Relaxed structures from a DFT study of As on S's site in free-standing monolayer GaS

They can include metastable forms and reference structures, such as a clean host or a free molecule. Learned potentials proposed many of the starting structures, and made any amorphous part.

A slab (AsGa72S71, net moment 1 μB), relaxed in HSE06:
144
Lattice="21.5908 0 0 -10.7954 18.6982 0 0 0 21" pbc="T T F"
S 3.597 2.076 8.233
S 7.195 2.076 8.189
S 10.796 2.075 8.176
S 14.396 2.076 8.188
S 17.994 2.076 8.234
S -1.797 5.194 8.234
S 1.797 5.194 8.233
S 5.393 5.192 8.196
S 8.995 5.193 8.174
S 12.596 5.193 8.174
S 16.198 5.192 8.196
S -3.596 8.31 8.188
S 0 8.3 8.212
S 3.596 8.31 8.189
S 7.195 8.31 8.174
S 10.796 8.311 8.167
S 14.396 8.31 8.174
S -5.396 11.428 8.176
S -1.798 11.424 8.187
S 1.798 11.424 8.187
S 5.396 11.428 8.175
S 8.996 11.429 8.174
S 12.595 11.429 8.174
S -7.196 14.546 8.189
S -3.601 14.546 8.187
S 0 14.543 8.183
S 3.601 14.546 8.187
S 7.197 14.546 8.189
S 10.796 14.549 8.196
S -8.996 17.662 8.235
S -5.407 17.665 8.212
S -1.803 17.66 8.187
S 1.803 17.66 8.187
S 5.407 17.665 8.212
S 8.996 17.662 8.234
S 0 2.078 8.357
Ga 10.795 0.001 9.247
Ga 8.999 3.117 9.243
Ga 12.592 3.117 9.243
Ga 7.2 6.234 9.245
Ga 10.795 6.234 9.235
Ga 14.391 6.235 9.245
Ga 8.997 9.349 9.235
Ga 12.594 9.349 9.235
Ga -5.399 9.352 9.243
Ga 5.4 9.352 9.243
Ga -7.196 12.463 9.243
Ga -3.599 12.465 9.247
Ga 0 12.466 9.25
Ga 3.599 12.465 9.247
Ga 7.196 12.463 9.243
Ga 10.795 12.463 9.245
Ga -1.799 15.582 9.25
Ga 1.799 15.582 9.25
Ga 3.598 0 9.301
Ga 7.198 0.002 9.261
Ga 14.393 0.003 9.261
Ga 17.992 0 9.301
Ga 1.836 3.138 9.336
Ga 5.41 3.119 9.273
Ga 16.181 3.119 9.273
Ga 19.756 3.138 9.337
Ga 0 6.233 9.301
Ga 3.607 6.242 9.272
Ga 17.984 6.242 9.273
Ga -1.802 9.35 9.261
Ga 1.802 9.35 9.261
Ga -5.399 15.58 9.261
Ga 5.399 15.58 9.261
Ga 8.993 15.571 9.273
Ga 12.598 15.571 9.273
Ga 10.795 18.657 9.338
Ga 7.207 0.001 11.723
Ga 10.796 0.001 11.709
Ga 14.385 0.001 11.723
Ga 5.441 3.121 11.732
Ga 9.009 3.119 11.704
Ga 12.582 3.119 11.704
Ga 16.15 3.121 11.732
Ga 7.207 6.239 11.706
Ga 10.795 6.237 11.696
Ga 14.384 6.239 11.706
Ga 3.623 6.268 11.732
Ga 17.967 6.268 11.732
Ga 8.999 9.348 11.696
Ga 12.592 9.348 11.696
Ga -1.804 9.357 11.723
Ga 1.804 9.357 11.723
Ga 5.406 9.359 11.704
Ga 16.185 9.359 11.704
Ga -3.599 12.466 11.709
Ga 0 12.469 11.711
Ga 3.599 12.466 11.709
Ga 7.193 12.453 11.704
Ga 10.795 12.454 11.707
Ga 14.399 12.453 11.704
Ga 8.979 15.543 11.732
Ga 12.613 15.542 11.732
Ga -5.393 15.574 11.723
Ga -1.796 15.581 11.711
Ga 1.797 15.58 11.711
Ga 5.394 15.574 11.723
Ga 1.899 3.174 11.817
Ga 19.692 3.174 11.818
Ga 0 6.24 11.762
Ga 10.796 18.583 11.819
Ga -7.19 18.695 11.763
Ga 7.19 18.694 11.762
As 0 2.078 12.791
S 3.682 2.078 12.833
S 7.233 2.078 12.791
S 10.796 2.078 12.776
S 14.358 2.078 12.791
S 17.909 2.078 12.833
S 5.418 5.206 12.787
S 9.004 5.198 12.768
S 12.587 5.197 12.768
S 16.173 5.206 12.787
S -1.841 5.267 12.832
S 1.841 5.267 12.833
S -3.616 8.342 12.791
S 0 8.332 12.796
S 3.616 8.342 12.79
S 7.204 8.316 12.768
S 10.795 8.311 12.764
S 14.387 8.316 12.768
S -5.397 11.427 12.776
S -1.799 11.436 12.78
S 1.799 11.436 12.78
S 5.398 11.427 12.776
S 8.995 11.418 12.768
S 12.596 11.418 12.768
S -7.179 14.512 12.791
S -3.591 14.539 12.78
S 0 14.543 12.778
S 3.591 14.539 12.78
S 7.179 14.512 12.791
S 10.796 14.52 12.788
S -8.954 17.587 12.833
S -5.379 17.649 12.796
S 5.379 17.649 12.796
S 8.954 17.587 12.833
S -1.792 17.655 12.78
S 1.792 17.655 12.78

A slab (AsGa72S71, charge -1), relaxed in HSE06:
144
Lattice="21.5908 0 0 -10.7954 18.6982 0 0 0 21" pbc="T T F"
S 3.581 2.08 8.039
S 7.193 2.076 7.993
S 10.796 2.075 7.984
S 14.398 2.076 7.993
S 18.011 2.08 8.039
S -1.792 5.177 8.039
S 1.793 5.177 8.039
S 5.391 5.19 7.997
S 8.994 5.193 7.984
S 12.597 5.193 7.984
S 16.201 5.19 7.997
S -3.595 8.308 7.993
S 0 8.3 8.01
S 3.595 8.308 7.993
S 7.195 8.309 7.984
S 10.796 8.31 7.98
S 14.396 8.309 7.984
S -5.396 11.428 7.984
S -1.798 11.425 7.992
S 1.798 11.425 7.992
S 5.396 11.428 7.984
S 8.996 11.429 7.984
S 12.595 11.429 7.984
S -7.197 14.548 7.993
S -3.6 14.545 7.992
S 0 14.543 7.99
S 3.6 14.545 7.992
S 7.198 14.548 7.993
S 10.796 14.552 7.997
S -9.007 17.674 8.039
S -5.406 17.664 8.01
S -1.802 17.659 7.992
S 1.802 17.66 7.992
S 5.406 17.664 8.01
S 9.008 17.674 8.039
S 0 2.078 8.104
Ga 10.796 6.231 9.045
Ga 5.393 9.348 9.05
Ga 8.995 9.35 9.045
Ga 12.596 9.35 9.045
Ga 3.588 0.006 9.103
Ga 7.192 0.001 9.064
Ga 10.796 0 9.054
Ga 14.399 0.002 9.064
Ga 18.003 0.006 9.103
Ga 5.388 3.111 9.074
Ga 8.993 3.113 9.05
Ga 12.598 3.113 9.05
Ga 16.203 3.111 9.074
Ga -3.588 6.227 9.074
Ga 0 6.221 9.104
Ga 3.589 6.227 9.074
Ga 7.189 6.228 9.052
Ga 14.402 6.228 9.052
Ga -5.393 9.348 9.05
Ga -1.798 9.344 9.064
Ga 1.798 9.344 9.064
Ga -7.196 12.47 9.05
Ga -3.598 12.466 9.054
Ga 0 12.464 9.056
Ga 3.599 12.466 9.054
Ga 7.196 12.47 9.05
Ga 10.796 12.475 9.052
Ga -8.996 15.593 9.074
Ga -5.402 15.586 9.064
Ga -1.8 15.582 9.056
Ga 1.8 15.582 9.056
Ga 5.402 15.586 9.064
Ga 8.996 15.593 9.074
Ga 0 0 9.198
Ga -1.799 3.116 9.198
Ga 1.799 3.116 9.197
Ga 7.198 0 11.526
Ga 10.796 -0.001 11.515
Ga 14.393 0 11.526
Ga 5.402 3.109 11.532
Ga 8.999 3.113 11.51
Ga 12.592 3.113 11.51
Ga 16.189 3.109 11.532
Ga -3.593 6.24 11.532
Ga 3.594 6.24 11.532
Ga 7.192 6.23 11.512
Ga 10.796 6.232 11.506
Ga 14.399 6.23 11.513
Ga 8.996 9.349 11.506
Ga 12.595 9.349 11.506
Ga -5.397 9.353 11.511
Ga -1.8 9.35 11.526
Ga 1.8 9.35 11.526
Ga 5.397 9.353 11.51
Ga -7.193 12.464 11.511
Ga -3.598 12.466 11.515
Ga 0 12.466 11.517
Ga 3.598 12.466 11.515
Ga 7.193 12.464 11.51
Ga 10.796 12.471 11.513
Ga -8.987 15.582 11.532
Ga -5.397 15.581 11.526
Ga -1.798 15.581 11.517
Ga 1.799 15.581 11.517
Ga 5.398 15.581 11.526
Ga 8.988 15.583 11.532
Ga 3.593 0.003 11.567
Ga 17.998 0.003 11.567
Ga 0 6.227 11.567
Ga 0 0.081 11.675
Ga -1.729 3.076 11.675
Ga 1.729 3.076 11.674
S 3.66 2.074 12.625
S 7.222 2.077 12.588
S 10.796 2.077 12.578
S 14.369 2.078 12.588
S 17.931 2.074 12.625
S -1.826 5.249 12.625
S 1.827 5.249 12.625
S 5.408 5.2 12.587
S 9 5.195 12.572
S 12.591 5.195 12.572
S 16.183 5.2 12.587
S -3.611 8.332 12.589
S 0 8.335 12.598
S 3.611 8.332 12.588
S 7.2 8.313 12.572
S 10.796 8.31 12.57
S 14.391 8.313 12.572
S -5.397 11.427 12.579
S -1.8 11.435 12.583
S 1.8 11.435 12.583
S 5.398 11.427 12.578
S 8.995 11.423 12.572
S 12.596 11.423 12.572
S -7.184 14.522 12.589
S -3.592 14.539 12.583
S 0 14.543 12.582
S 3.592 14.539 12.583
S 7.185 14.522 12.588
S 10.796 14.532 12.587
S -8.962 17.609 12.625
S -5.376 17.647 12.598
S 5.377 17.647 12.598
S 8.962 17.609 12.625
S -1.792 17.656 12.583
S 1.792 17.656 12.583
As 0 2.078 13.02

A slab (AsGa72S71, charge +1), relaxed in rev-vdW-DF2:
144
Lattice="21.6599 0 0 -10.83 18.7581 0 0 0 21" pbc="T T F"
S 3.624 2.082 8.244
S 7.225 2.082 8.172
S 10.829 2.082 8.166
S 14.434 2.082 8.169
S 18.036 2.082 8.243
S -1.809 5.225 8.244
S 1.81 5.225 8.242
S 5.421 5.214 8.17
S 9.027 5.211 8.163
S 12.633 5.211 8.162
S 16.239 5.215 8.166
S -3.61 8.344 8.17
S 0 8.337 8.186
S 3.61 8.343 8.17
S 7.221 8.339 8.163
S 10.83 8.337 8.155
S 14.439 8.339 8.162
S -5.413 11.465 8.167
S -1.804 11.462 8.178
S 1.804 11.462 8.177
S 5.413 11.465 8.166
S 9.024 11.462 8.163
S 12.636 11.462 8.163
S -7.215 14.587 8.171
S -3.611 14.592 8.179
S 0 14.59 8.173
S 3.611 14.592 8.177
S 7.216 14.587 8.169
S 10.831 14.583 8.168
S -9.015 17.706 8.247
S -5.415 17.717 8.188
S -1.807 17.716 8.178
S 1.807 17.716 8.177
S 5.416 17.717 8.185
S 9.017 17.706 8.245
S 0.001 2.085 8.365
Ga 7.229 0.003 9.276
Ga 10.83 0.002 9.266
Ga 14.431 0.003 9.273
Ga 9.034 3.131 9.259
Ga 12.626 3.131 9.258
Ga 1.857 3.157 9.309
Ga 5.463 3.15 9.285
Ga 16.196 3.151 9.282
Ga 19.805 3.156 9.308
Ga 0.001 6.289 9.311
Ga 3.654 6.284 9.284
Ga 7.233 6.261 9.26
Ga 10.83 6.258 9.253
Ga 14.427 6.261 9.258
Ga 18.005 6.284 9.283
Ga -1.811 9.386 9.274
Ga 1.812 9.386 9.274
Ga 5.423 9.385 9.258
Ga 9.029 9.377 9.253
Ga 12.63 9.377 9.253
Ga 16.237 9.385 9.258
Ga -3.611 12.505 9.266
Ga 0 12.509 9.268
Ga 3.611 12.505 9.265
Ga 7.219 12.496 9.258
Ga 10.83 12.491 9.259
Ga 14.441 12.496 9.259
Ga -5.412 15.623 9.276
Ga -1.802 15.631 9.269
Ga 1.802 15.631 9.268
Ga 5.413 15.624 9.273
Ga 9.022 15.577 9.284
Ga 12.64 15.577 9.285
Ga -7.188 18.742 9.314
Ga 7.189 18.741 9.311
Ga 10.831 18.701 9.31
Ga 7.235 0.001 11.738
Ga 10.83 0.001 11.726
Ga 14.425 0.001 11.735
Ga 9.042 3.132 11.721
Ga 12.616 3.132 11.719
Ga 5.492 3.151 11.739
Ga 16.165 3.151 11.735
Ga 3.669 6.308 11.737
Ga 7.24 6.264 11.722
Ga 10.83 6.26 11.714
Ga 14.42 6.264 11.72
Ga 17.989 6.309 11.736
Ga -1.813 9.392 11.736
Ga 1.813 9.392 11.736
Ga 5.428 9.392 11.72
Ga 9.031 9.376 11.714
Ga 12.629 9.376 11.714
Ga 16.231 9.392 11.72
Ga -3.611 12.505 11.727
Ga 0 12.511 11.728
Ga 3.611 12.505 11.726
Ga 7.215 12.487 11.72
Ga 10.83 12.483 11.722
Ga 14.444 12.487 11.721
Ga -5.408 15.619 11.738
Ga -1.8 15.629 11.729
Ga 1.8 15.629 11.728
Ga 5.408 15.619 11.735
Ga 9.007 15.551 11.737
Ga 12.653 15.551 11.738
Ga 1.933 3.201 11.831
Ga 19.727 3.2 11.834
Ga 0.001 6.291 11.764
Ga 10.83 18.612 11.835
Ga -7.186 18.741 11.767
Ga 7.187 18.739 11.764
As 0 2.085 12.69
S 3.705 2.088 12.836
S 7.259 2.084 12.835
S 10.83 2.085 12.818
S 14.4 2.084 12.833
S 17.952 2.087 12.831
S 5.442 5.227 12.836
S 9.034 5.215 12.812
S 12.626 5.214 12.811
S 16.217 5.227 12.834
S -1.856 5.294 12.831
S 1.855 5.293 12.834
S 7.228 8.344 12.812
S 10.83 8.337 12.811
S 14.432 8.343 12.811
S -3.629 8.371 12.833
S 0 8.363 12.842
S 3.629 8.371 12.833
S -5.415 11.463 12.818
S -1.805 11.471 12.822
S 1.805 11.471 12.822
S 5.415 11.463 12.817
S 9.023 11.454 12.811
S 12.636 11.453 12.812
S -7.2 14.556 12.836
S -3.603 14.586 12.823
S 0 14.59 12.825
S 3.604 14.586 12.821
S 7.2 14.556 12.833
S 10.83 14.557 12.836
S -8.979 17.63 12.833
S 8.978 17.631 12.832
S -5.392 17.703 12.845
S -1.798 17.713 12.823
S 1.799 17.713 12.822
S 5.392 17.703 12.841

A slab (AsGa72S71, net moment 1 μB), relaxed in rev-vdW-DF2:
144
Lattice="21.6599 0 0 -10.83 18.7581 0 0 0 21" pbc="T T F"
S 7.221 2.082 8.126
S 10.83 2.082 8.116
S 14.439 2.082 8.122
S 5.413 5.209 8.129
S 9.024 5.21 8.114
S 12.635 5.21 8.113
S 16.247 5.209 8.127
S -3.608 8.339 8.123
S 0 8.33 8.144
S 3.609 8.339 8.123
S 7.219 8.337 8.113
S 10.83 8.337 8.108
S 14.441 8.337 8.113
S -5.413 11.465 8.116
S -1.804 11.462 8.126
S 1.804 11.462 8.126
S 5.413 11.465 8.114
S 9.025 11.464 8.113
S 12.636 11.465 8.114
S -7.217 14.59 8.125
S -3.611 14.592 8.128
S -0.001 14.59 8.123
S 3.611 14.592 8.125
S 7.218 14.591 8.123
S 10.83 14.592 8.129
S -5.422 17.72 8.148
S -1.808 17.716 8.127
S 1.807 17.716 8.126
S 5.422 17.72 8.144
S 3.609 2.083 8.178
S 18.053 2.084 8.181
S -1.804 5.209 8.18
S 1.804 5.21 8.178
S -9.025 17.718 8.182
S 9.026 17.718 8.18
S 0.001 2.084 8.311
Ga 7.223 0.002 9.227
Ga 10.83 0.001 9.214
Ga 14.437 0.002 9.223
Ga 5.433 3.132 9.235
Ga 9.029 3.127 9.209
Ga 12.631 3.127 9.207
Ga 16.226 3.133 9.232
Ga 3.625 6.266 9.233
Ga 7.223 6.255 9.21
Ga 10.83 6.254 9.202
Ga 14.437 6.255 9.208
Ga 18.035 6.266 9.232
Ga -5.417 9.382 9.208
Ga -1.808 9.38 9.224
Ga 1.808 9.381 9.224
Ga 5.418 9.382 9.207
Ga 9.026 9.379 9.202
Ga 12.634 9.379 9.202
Ga -7.219 12.502 9.209
Ga -3.611 12.505 9.214
Ga 0 12.506 9.216
Ga 3.611 12.505 9.213
Ga 7.219 12.502 9.207
Ga 10.83 12.502 9.21
Ga -5.416 15.629 9.227
Ga -1.804 15.632 9.218
Ga 1.804 15.632 9.216
Ga 5.415 15.629 9.224
Ga 9.021 15.613 9.233
Ga 12.639 15.612 9.235
Ga 1.846 3.149 9.311
Ga 19.819 3.148 9.315
Ga 0 6.261 9.263
Ga 10.83 18.714 9.316
Ga -7.213 18.755 9.267
Ga 7.213 18.754 9.264
Ga 7.23 0.001 11.687
Ga 10.83 0 11.674
Ga 14.431 0.001 11.684
Ga 5.458 3.133 11.691
Ga 9.037 3.128 11.669
Ga 12.623 3.128 11.667
Ga 16.2 3.133 11.688
Ga 0.001 6.266 11.721
Ga 3.638 6.288 11.689
Ga 7.229 6.258 11.67
Ga 10.83 6.256 11.662
Ga 14.431 6.258 11.668
Ga 18.021 6.288 11.688
Ga -5.423 9.389 11.667
Ga -1.81 9.387 11.684
Ga 1.81 9.387 11.684
Ga 5.423 9.389 11.667
Ga 9.028 9.378 11.662
Ga 12.632 9.377 11.662
Ga -7.215 12.494 11.669
Ga -3.61 12.505 11.675
Ga 0 12.509 11.676
Ga 3.61 12.505 11.673
Ga 7.215 12.494 11.667
Ga 10.83 12.495 11.67
Ga -5.411 15.623 11.687
Ga -1.802 15.63 11.677
Ga 1.802 15.63 11.676
Ga 5.411 15.624 11.684
Ga 9.009 15.59 11.689
Ga 12.651 15.589 11.691
Ga -7.208 18.753 11.725
Ga 7.209 18.751 11.722
Ga 1.861 3.158 11.803
Ga 19.798 3.159 11.809
Ga 10.83 18.693 11.808
S 3.695 2.086 12.809
S 7.255 2.085 12.779
S 10.83 2.085 12.765
S 14.404 2.085 12.777
S 17.963 2.084 12.805
S 5.435 5.223 12.775
S 9.032 5.214 12.759
S 12.628 5.214 12.757
S 16.225 5.222 12.774
S -1.849 5.287 12.805
S 1.848 5.284 12.805
S 7.226 8.342 12.758
S 10.83 8.337 12.755
S 14.434 8.342 12.758
S -3.628 8.367 12.777
S 0 8.362 12.784
S 3.628 8.367 12.777
S -5.415 11.463 12.765
S -1.805 11.471 12.77
S 1.806 11.472 12.769
S 5.415 11.463 12.764
S 9.023 11.456 12.758
S 12.636 11.455 12.758
S -7.203 14.559 12.78
S -3.603 14.585 12.771
S 0 14.59 12.769
S 3.603 14.585 12.769
S 7.202 14.559 12.777
S 10.829 14.567 12.776
S -8.982 17.641 12.807
S 8.982 17.641 12.807
S -5.394 17.704 12.787
S -1.797 17.712 12.771
S 1.798 17.712 12.769
S 5.393 17.704 12.784
As 0 2.085 12.892

A slab (AsGa72S71, charge -1), relaxed in rev-vdW-DF2:
144
Lattice="21.6599 0 0 -10.83 18.7581 0 0 0 21" pbc="T T F"
S 3.592 2.087 8.006
S 7.216 2.083 7.965
S 10.83 2.082 7.956
S 14.444 2.082 7.964
S 18.069 2.087 8.008
S -1.798 5.193 8.008
S 1.798 5.193 8.011
S 5.407 5.206 7.968
S 9.022 5.209 7.956
S 12.637 5.209 7.955
S 16.253 5.206 7.967
S -3.606 8.334 7.964
S 0 8.328 7.98
S 3.606 8.335 7.963
S 7.217 8.335 7.955
S 10.83 8.337 7.951
S 14.442 8.336 7.955
S -5.413 11.465 7.955
S -1.804 11.461 7.964
S 1.804 11.461 7.963
S 5.413 11.464 7.954
S 9.025 11.466 7.954
S 12.635 11.466 7.955
S -7.22 14.594 7.964
S -3.611 14.592 7.964
S 0 14.59 7.962
S 3.611 14.592 7.963
S 7.22 14.594 7.963
S 10.83 14.598 7.968
S -9.037 17.731 8.011
S -5.424 17.721 7.982
S -1.807 17.716 7.964
S 1.807 17.716 7.963
S 5.423 17.721 7.981
S 9.036 17.731 8.008
S -0.001 2.085 8.079
Ga 9.021 3.123 9.048
Ga 12.638 3.123 9.047
Ga 7.211 6.247 9.049
Ga 14.449 6.248 9.049
Ga 10.83 6.251 9.043
Ga -5.41 9.378 9.047
Ga 5.41 9.378 9.046
Ga 9.023 9.38 9.042
Ga 12.637 9.38 9.043
Ga -7.219 12.51 9.047
Ga 7.218 12.51 9.046
Ga 10.83 12.515 9.049
Ga 3.599 0.007 9.099
Ga 7.215 0.002 9.061
Ga 10.83 0 9.051
Ga 14.445 0.001 9.061
Ga 18.061 0.007 9.098
Ga 5.403 3.12 9.069
Ga 16.257 3.119 9.068
Ga -3.599 6.246 9.069
Ga -0.002 6.242 9.098
Ga 3.601 6.248 9.07
Ga -1.803 9.373 9.061
Ga 1.804 9.374 9.061
Ga -3.61 12.506 9.051
Ga 0 12.504 9.053
Ga 3.61 12.505 9.05
Ga -9.025 15.644 9.069
Ga -5.419 15.636 9.061
Ga -1.806 15.633 9.054
Ga 1.806 15.632 9.053
Ga 5.419 15.636 9.06
Ga 9.025 15.644 9.068
Ga -0.002 0.001 9.2
Ga -1.805 3.127 9.2
Ga 1.808 3.127 9.197
Ga 7.222 0.001 11.521
Ga 10.83 -0.001 11.511
Ga 14.438 0.001 11.52
Ga 5.418 3.119 11.526
Ga 9.028 3.123 11.507
Ga 12.632 3.123 11.506
Ga 16.241 3.118 11.524
Ga 7.215 6.249 11.508
Ga 14.446 6.25 11.508
Ga -3.605 6.26 11.525
Ga 3.604 6.259 11.526
Ga 10.83 6.252 11.502
Ga -5.414 9.383 11.505
Ga -1.805 9.38 11.521
Ga 1.805 9.379 11.521
Ga 5.413 9.383 11.505
Ga 9.024 9.379 11.501
Ga 12.636 9.379 11.501
Ga -7.216 12.504 11.506
Ga -3.61 12.506 11.51
Ga 0 12.506 11.512
Ga 3.609 12.506 11.51
Ga 7.216 12.504 11.505
Ga 10.83 12.512 11.508
Ga -9.016 15.632 11.525
Ga -5.415 15.63 11.521
Ga -1.804 15.632 11.513
Ga 1.804 15.631 11.512
Ga 5.415 15.63 11.52
Ga 9.016 15.632 11.524
Ga 3.607 0.006 11.561
Ga 18.056 0 11.56
Ga 0 6.248 11.56
Ga -0.001 0.086 11.676
Ga -1.732 3.083 11.676
Ga 1.728 3.08 11.673
S 3.671 2.082 12.649
S 7.244 2.084 12.61
S 10.83 2.084 12.6
S 14.416 2.084 12.609
S 17.988 2.08 12.645
S 5.424 5.216 12.608
S 9.029 5.212 12.594
S 12.632 5.212 12.594
S 16.236 5.215 12.607
S -1.833 5.266 12.646
S 1.832 5.265 12.644
S 7.223 8.34 12.593
S 10.83 8.337 12.592
S 14.438 8.339 12.594
S -3.622 8.358 12.609
S 0 8.361 12.62
S 3.623 8.359 12.609
S -5.415 11.463 12.599
S -1.806 11.471 12.604
S 1.806 11.471 12.604
S 5.415 11.464 12.599
S 9.024 11.46 12.593
S 12.636 11.46 12.594
S -7.208 14.568 12.61
S -3.604 14.585 12.605
S 0 14.59 12.604
S 3.604 14.585 12.604
S 7.208 14.568 12.608
S 10.83 14.58 12.607
S -8.991 17.665 12.645
S -5.394 17.704 12.619
S -1.798 17.713 12.605
S 1.798 17.713 12.605
S 5.394 17.704 12.618
S 8.99 17.663 12.647
As -0.001 2.084 13.049
